Relaxed crystal structures

NaIn2 (Fd-3m), relaxed in r2SCAN:
{"group": "Fd-3m", "origin": 2, "cell": {"a": 8.682}, "sites": [["Na", "8b", 0.375, 0.375, 0.375], ["In", "16c", 0, 0, 0]]}

Na2In3Pb (R-3m), relaxed in r2SCAN:
{"group": "R-3m", "cell": {"a": 6.027, "c": 16.425}, "sites": [["Na", "6c", 0, 0, 0.3789], ["In", "9d", 0.5, 0, 0.5], ["Pb", "3a", 0, 0, 0]]}

Na2TlIn3 (R-3m), relaxed in r2SCAN:
{"group": "R-3m", "cell": {"a": 6.05, "c": 15.936}, "sites": [["Na", "6c", 0, 0, 0.3762], ["In", "9d", 0.5, 0, 0.5], ["Tl", "3a", 0, 0, 0]]}

NaHgIn (P63/mmc), relaxed in r2SCAN:
{"group": "P6_3/mmc", "cell": {"a": 5.008, "c": 6.782}, "sites": [["Na", "2a", 0, 0, 0], ["Hg", "2c", "1/3", "2/3", 0.25], ["In", "2d", "1/3", "2/3", 0.75]]}

Na2HgIn3 (P3m1), relaxed in r2SCAN:
{"group": "P3m1", "cell": {"a": 5.006, "c": 7.105}, "sites": [["Na", "1a", 0, 0, 0.245], ["Na", "1a", 0, 0, 0.7592], ["In", "1b", "1/3", "2/3", 0.4748], ["In", "1b", "1/3", "2/3", 0.0218], ["In", "1c", "2/3", "1/3", 0.5223], ["Hg", "1c", "2/3", "1/3", 0.9809]]}

NaIn2 (F-43m), relaxed in r2SCAN:
{"group": "F-43m", "cell": {"a": 7.003}, "sites": [["Na", "4b", 0.5, 0.5, 0.5], ["In", "4a", 0, 0, 0], ["In", "4c", 0.25, 0.25, 0.25]]}

NaTlIn (P63mc), relaxed in r2SCAN:
{"group": "P6_3mc", "cell": {"a": 5.073, "c": 7.395}, "sites": [["Na", "2a", 0, 0, 0.25], ["In", "2b", "1/3", "2/3", 0.4691], ["Tl", "2b", "1/3", "2/3", 0.0387]]}

NaInPb (P4/nmm), relaxed in r2SCAN:
{"group": "P4/nmm", "origin": 2, "cell": {"a": 4.782, "c": 7.87}, "sites": [["In", "2a", 0.75, 0.25, 0], ["Pb", "2c", 0.25, 0.25, 0.2516], ["Na", "2c", 0.25, 0.25, 0.6699]]}
